Relaxed surfaces of Li4Fe3Cr3Nb2O16 (Cm)

Miller indices refer to the conventional cell with roughly a = 10.4 Å, b = 6.0 Å, c = 9.7 Å, beta = 90.6°. A slab's termination, or an adsorbate's site, needn't be the most stable one. Unless it was free, the lattice is the bulk crystal's, which may come from another functional.

A (110) slab (9 Cr, 9 Fe, 12 Li, 6 Nb and 48 O atoms, net moment 24 μB), relaxed in r2SCAN+U with the first 42 atoms held:
84
Lattice="5.8915 0 0 -0.1027 9.5758 0 0 0 30.1142" pbc="T T F"
Fe 1.497 2.627 11.643
Cr 4.349 2.655 11.631
O 1.374 8.625 11.632
O 4.325 8.578 11.654
O 2.965 1.423 12.319
Li 5.887 0.002 12.505
O 5.852 1.785 12.496
Li 5.83 4.794 12.502
O 5.807 6.57 12.499
O 2.907 6.202 12.698
O 4.356 3.812 13.342
O 1.44 3.853 13.365
Fe 1.438 7.38 13.386
Cr 4.293 7.433 13.367
Li 2.947 0.823 14.219
Nb 2.913 4.762 14.224
O 2.85 8.451 14.21
O 5.769 8.609 14.215
Fe -0.019 2.61 14.261
O 1.579 6.188 14.992
O 4.167 6.246 14.96
O 1.305 1.405 15.186
O 4.568 1.375 15.161
O 5.844 3.671 15.914
O 2.871 3.796 15.906
Li -0.058 5.627 15.92
Cr 2.843 7.417 15.872
Nb 5.782 9.52 15.915
Cr 1.39 2.623 16.741
O 4.306 8.593 16.741
Fe 4.43 2.595 16.753
O 1.367 8.546 16.763
O 0.006 1.391 17.429
O 2.893 1.753 17.605
Li 2.871 4.762 17.611
O 2.848 6.539 17.609
Li 2.826 9.546 17.615
O -0.051 6.17 17.807
O 1.398 3.78 18.451
O 4.373 3.822 18.475
Fe 4.37 7.348 18.495
Cr 1.335 7.401 18.477
Li 2.898 4.805 7.359
O 2.907 6.635 7.389
O 0.013 6.148 7.67
O 1.511 3.791 8.327
O 4.355 3.798 8.29
Cr 1.453 7.32 8.36
Fe 4.353 7.263 8.375
Nb -0.024 4.675 9.014
O -0.081 8.424 9.018
Fe 2.944 2.772 9.207
O 2.842 8.562 9.167
Li 0.012 0.719 9.379
O 4.543 6.157 9.949
O 1.243 6.252 9.914
O 1.667 1.429 9.999
O 4.254 1.441 10.046
O 5.849 3.798 10.801
Li 2.896 5.669 10.842
Cr 5.8 7.407 10.759
Nb 2.856 9.536 10.785
O 2.931 3.726 10.852
Li 0 0.796 19.299
Nb -0.038 4.707 19.34
O 5.8 8.419 19.333
O 2.825 8.548 19.319
Fe 2.931 2.546 19.384
O 1.212 6.21 20.087
O 4.525 6.167 20.133
O 1.611 1.3 20.214
O 4.266 1.359 20.226
Li 2.87 5.471 20.76
Cr 5.783 7.455 20.936
O 5.811 3.713 20.959
O 2.876 3.595 21.124
Nb 2.819 9.386 21.117
Cr 4.413 2.468 21.743
Fe 1.416 2.42 21.779
O 1.303 8.512 21.827
O 4.36 8.498 21.783
O 2.979 1.303 22.453
O 5.847 1.802 22.748
Li 5.733 9.537 22.72

A (010) slab (12 Cr, 12 Fe, 16 Li, 8 Nb and 64 O atoms, net moment 32 μB), relaxed in r2SCAN+U:
112
Lattice="9.5764 0 0 0.1263 10.1961 0 0 0 26.6" pbc="T T F"
O 3.76 0.707 7.462
O 8.66 9.424 7.474
Cr 7.421 0.756 7.628
O 6.225 2.282 7.606
O 1.569 7.878 7.619
Fe 2.757 9.434 7.687
Nb 4.705 1.662 8.796
O 8.462 1.735 8.814
O 6.675 5.054 8.844
Li 0.091 5.249 8.842
O 1.889 5.206 8.801
Nb 9.599 8.51 8.803
O 6.283 0.118 8.949
O 3.935 3.323 8.925
Li 4.893 4.962 8.909
O 3.827 8.435 8.886
Fe 7.254 3.332 9.03
Cr 2.61 6.881 9.027
O 8.749 6.884 9.009
O 1.541 10.082 8.979
Li 0.737 1.583 9.146
Li 5.696 8.57 9.097
Fe 2.637 4.187 10.21
O 6.199 2.359 10.291
O 8.713 4.234 10.282
O 3.917 5.985 10.291
Cr 7.531 5.967 10.296
O 1.547 7.781 10.273
O 3.841 0.831 10.378
Cr 7.451 0.876 10.393
O 8.758 9.409 10.363
O 1.464 2.598 10.507
O 6.326 7.518 10.47
Fe 2.765 9.313 10.451
Li 0.015 0.007 11.845
O 8.601 1.716 11.831
Cr 2.698 1.769 11.813
O 3.724 3.428 11.768
Nb 9.602 3.431 11.82
O 1.439 4.912 11.752
O 6.332 5.292 11.789
Li 0.912 6.798 11.846
Nb 4.885 6.756 11.804
O 8.555 6.773 11.805
Fe 7.544 8.428 11.779
O 4 8.487 11.845
Li 4.813 0.036 11.853
O 6.588 0 11.855
O 1.794 0.052 11.903
Li 5.661 3.369 11.86
O 1.46 2.647 13.09
O 6.313 7.519 13.113
Fe 2.691 4.259 13.163
Cr 7.522 5.975 13.235
O 3.839 0.895 13.314
O 8.679 4.272 13.268
O 3.902 5.993 13.286
O 8.742 9.37 13.332
Cr 7.459 0.876 13.365
Fe 2.754 9.357 13.437
O 6.25 2.421 13.487
O 1.524 7.745 13.51
O 1.857 5.15 14.697
Li 4.876 5.134 14.747
O 6.652 5.098 14.745
Li 5.724 8.467 14.74
O 6.269 0.194 14.811
Li 0.849 1.7 14.754
Nb 4.822 1.658 14.796
O 8.492 1.675 14.795
Fe 7.481 3.33 14.821
O 3.937 3.389 14.755
Li 0.078 5.105 14.755
O 8.664 6.814 14.769
Cr 2.761 6.867 14.787
O 3.787 8.526 14.832
Nb 9.665 8.529 14.78
O 1.502 10.01 14.848
O 6.262 2.42 16.13
Fe 2.702 4.215 16.149
O 1.527 7.696 16.093
O 8.695 4.311 16.237
O 3.904 5.929 16.222
Cr 7.514 5.974 16.207
O 3.854 0.887 16.309
Cr 7.468 0.869 16.304
O 1.484 2.683 16.327
O 6.262 7.457 16.309
O 8.776 9.332 16.318
Fe 2.7 9.285 16.39
Li 5.633 3.472 17.503
Li 0.8 6.681 17.454
Cr 2.547 1.782 17.573
O 8.686 1.786 17.591
O 1.477 4.984 17.621
Fe 7.317 8.43 17.57
O 3.764 3.337 17.714
O 6.346 5.216 17.651
O 3.999 8.421 17.675
Li 4.956 10.06 17.691
O 1.825 0.107 17.799
Li 0.028 0.151 17.758
Nb 9.536 3.412 17.798
Nb 4.768 6.76 17.804
O 8.526 6.833 17.786
O 6.739 10.152 17.756
Fe 2.694 4.336 18.913
O 1.506 2.78 18.981
Cr 7.484 5.854 18.972
O 6.288 7.38 18.994
O 8.597 4.326 19.126
O 3.823 5.805 19.138

A (110) slab (9 Cr, 9 Fe, 12 Li, 6 Nb and 48 O atoms, net moment 24 μB), relaxed in r2SCAN+U with the first 38 atoms held:
84
Lattice="5.8915 0 0 -0.1027 9.5758 0 0 0 29.9158" pbc="T T F"
O 2.965 1.423 12.121
Li 5.887 0.002 12.307
O 5.852 1.785 12.298
Li 5.83 4.794 12.304
O 5.807 6.57 12.301
O 2.907 6.202 12.499
O 4.356 3.812 13.143
O 1.44 3.853 13.167
Fe 1.438 7.38 13.188
Cr 4.293 7.433 13.169
Li 2.947 0.823 14.021
Nb 2.913 4.762 14.025
O 2.85 8.451 14.012
O 5.769 8.609 14.017
Fe -0.019 2.61 14.062
O 1.579 6.188 14.794
O 4.167 6.246 14.761
O 1.305 1.405 14.988
O 4.568 1.375 14.963
O 5.844 3.671 15.716
O 2.871 3.796 15.708
Li -0.058 5.627 15.722
Cr 2.843 7.417 15.674
Nb 5.782 9.52 15.717
Cr 1.39 2.623 16.542
O 4.306 8.593 16.543
Fe 4.43 2.595 16.554
O 1.367 8.546 16.565
O 0.006 1.391 17.231
O 2.893 1.753 17.407
Li 2.871 4.762 17.413
O 2.848 6.539 17.411
Li 2.826 9.546 17.416
O -0.051 6.17 17.609
O 1.398 3.78 18.253
O 4.373 3.822 18.276
Fe 4.37 7.348 18.297
Cr 1.335 7.401 18.279
O -0.048 6.291 7.492
O 4.395 3.735 8.134
O 1.413 3.831 8.213
Fe 4.358 7.41 8.242
Cr 1.33 7.415 8.261
Nb 5.784 4.719 8.829
O 2.87 8.518 8.883
O 0.031 8.555 8.898
Fe 2.887 2.884 8.951
Li 0.017 0.861 9.157
O 1.281 6.31 9.727
O 1.685 1.449 9.784
O 4.572 6.168 9.807
O 4.242 1.442 9.851
Nb 2.965 0.024 10.58
O 5.842 3.807 10.633
Li 2.925 5.675 10.647
Cr 5.808 7.443 10.602
O 2.928 3.732 10.662
Fe 1.463 2.654 11.424
Cr 4.359 2.667 11.428
O 4.326 8.595 11.442
O 1.382 8.669 11.425
Li -0.008 0.713 19.084
Nb -0.029 4.739 19.109
O 5.792 8.362 19.146
O 2.824 8.546 19.08
Fe 2.932 2.571 19.162
O 1.227 6.175 19.884
O 4.531 6.165 19.921
O 1.602 1.317 19.956
O 4.261 1.379 19.995
Li 2.889 5.495 20.589
O 5.797 3.762 20.812
Cr 5.78 7.322 20.918
Nb 2.825 9.379 20.852
O 2.848 3.597 20.953
Fe 1.43 2.34 21.541
Cr 4.386 2.451 21.525
O 4.334 8.53 21.531
O 1.269 8.581 21.516
O 2.975 1.299 22.236
Li 0.166 4.728 22.393
O 5.781 6.445 22.363
Li 5.7 9.518 22.533
O 5.835 1.863 22.572

A (100) slab (9 Cr, 9 Fe, 12 Li, 6 Nb and 48 O atoms, net moment 24 μB), relaxed in r2SCAN+U with the first 42 atoms held:
84
Lattice="5.9043 0 0 0 9.5764 0 0 0 30.086" pbc="T T F"
Cr 1.447 2.063 11.628
Cr 4.457 2.063 11.628
O 1.482 5.685 11.636
O 4.423 5.685 11.636
O 0 3.249 12.306
O 2.952 2.942 12.495
Li 2.952 4.719 12.5
O 2.952 7.728 12.488
Li 2.952 9.511 12.506
O 0 8.124 12.708
O 1.46 0.903 13.341
O 4.445 0.903 13.341
Fe 1.44 6.903 13.398
Fe 4.464 6.903 13.398
Li 0 3.885 14.223
O 2.952 5.676 14.223
O 0 5.841 14.212
Nb 0 9.569 14.213
Fe 2.952 2.149 14.264
O 1.296 8.122 14.996
O 4.608 8.122 14.996
O 1.627 3.343 15.18
O 4.278 3.343 15.18
O 0 0.982 15.906
O 2.952 1.093 15.909
Nb 2.952 4.783 15.936
Cr 0 6.905 15.86
Li 2.952 8.722 15.927
Cr 1.505 2.127 16.726
Cr 4.4 2.127 16.726
O 1.47 5.748 16.734
O 4.434 5.748 16.734
O 2.952 3.312 17.404
O 0 3.005 17.593
Li 0 4.782 17.598
O 0 7.791 17.586
Li 0 9.575 17.605
O 2.952 8.187 17.806
O 1.493 0.966 18.439
O 4.412 0.966 18.439
Fe 1.512 6.966 18.496
Fe 4.392 6.966 18.496
O 0 7.63 7.391
Li 0 9.472 7.377
O 2.952 8.154 7.686
O 1.424 0.915 8.328
O 4.48 0.915 8.328
Fe 1.452 6.986 8.395
Fe 4.453 6.986 8.395
Nb 2.952 0.042 9.02
O 2.952 5.836 9.005
Fe 0 1.943 9.236
O 0 5.687 9.179
Li 2.952 3.97 9.39
O 1.306 3.266 10.045
O 4.598 3.266 10.045
O 1.653 8.102 9.966
O 4.252 8.102 9.966
O 2.952 0.94 10.819
Nb 0 4.737 10.811
Cr 2.952 6.883 10.752
O 0 1.006 10.876
Li 0 8.641 10.86
Nb 2.952 0.083 19.318
Li 2.952 3.939 19.29
O 0 5.776 19.327
O 2.952 5.896 19.323
Fe 0 2.244 19.378
O 1.667 8.179 20.126
O 4.237 8.179 20.126
O 1.33 3.444 20.222
O 4.575 3.444 20.222
Li 0 8.888 20.758
O 2.952 1.125 20.934
Cr 2.952 6.892 20.911
O 0 1.181 21.06
Nb 0 4.953 21.129
Cr 1.506 2.319 21.726
Cr 4.398 2.319 21.726
O 1.529 5.853 21.794
O 4.375 5.853 21.794
O 0 3.427 22.424
O 2.952 3.02 22.69
Li 2.952 4.834 22.698

A (20-1) slab (9 Cr, 9 Fe, 12 Li, 6 Nb and 48 O atoms, net moment 24 μB), relaxed in r2SCAN+U with the first 30 atoms held:
84
Lattice="5.9043 0 0 2.9522 10.7931 0 0 0 28.0089" pbc="T T F"
Li 2.952 6.573 11.572
Fe 2.952 3.475 11.913
Li 2.952 0.041 11.96
Li 5.904 5.024 12.698
O 5.904 1.67 12.809
O 2.952 1.767 12.865
O 2.952 9.23 12.983
O 1.627 4.094 13.284
O 4.278 4.094 13.284
Fe 4.464 8.074 13.395
Fe 7.344 8.074 13.395
O 5.904 9.476 13.364
O 2.952 6.602 13.543
O 5.904 6.754 13.611
Li 0 0.001 13.842
Cr 1.505 2.292 14.073
Cr 4.4 2.292 14.073
Nb 2.952 5.006 14.631
O 1.493 0.46 15.035
O 4.412 0.46 15.035
O 2.952 3.016 15.23
O 5.904 2.657 15.252
O 4.608 8.394 15.38
O 7.2 8.394 15.38
Nb 5.904 10.039 15.373
Cr 5.904 6.913 15.566
O 4.434 5.48 15.791
O 7.375 5.48 15.791
Li 5.904 4.221 16.096
Fe 5.904 1.122 16.437
Fe 5.904 5.845 7.57
Li 5.904 2.382 7.709
O 5.904 4.075 8.245
O 2.952 0.626 8.296
O 2.952 4.011 8.398
Li 2.952 7.374 8.519
O 4.529 6.491 8.743
O 7.28 6.491 8.743
O 5.904 0.968 8.827
O 2.952 9.146 9.026
Fe 4.474 10.397 8.987
Fe 7.334 10.397 8.987
Li 2.952 2.294 9.102
O 5.904 8.935 9.109
Cr 1.514 4.611 9.482
Cr 4.39 4.611 9.482
Nb 5.904 7.301 10.173
O 1.454 2.783 10.483
O 4.45 2.783 10.483
O 2.952 5.006 10.743
O 5.904 5.395 10.687
Nb 5.904 1.624 10.863
O 4.254 10.736 10.893
O 7.555 10.736 10.893
Cr 2.952 9.267 11.052
O 4.397 7.841 11.271
O 7.411 7.841 11.271
Li 2.952 8.58 16.38
Li 2.952 2.608 17.228
O 5.904 10.119 17.331
O 2.952 10.225 17.448
O 5.904 6.893 17.502
O 2.952 7.128 17.643
O 1.323 1.71 17.789
O 4.581 1.71 17.789
Fe 4.471 5.633 17.907
Fe 7.338 5.633 17.907
O 5.904 4.232 18.024
O 2.952 4.384 18.093
Li 5.904 8.388 18.585
Cr 4.437 10.764 18.644
Cr 7.371 10.764 18.644
Nb 5.904 2.639 19.283
Nb 2.952 7.712 19.417
O 4.343 8.939 19.452
O 7.465 8.939 19.452
O 2.952 0.449 19.637
O 5.904 0.711 19.753
O 1.712 6.07 19.811
O 4.192 6.07 19.811
Cr 2.952 4.574 19.966
O 1.524 3.196 20.245
O 4.38 3.196 20.245
Li 2.952 1.971 20.648
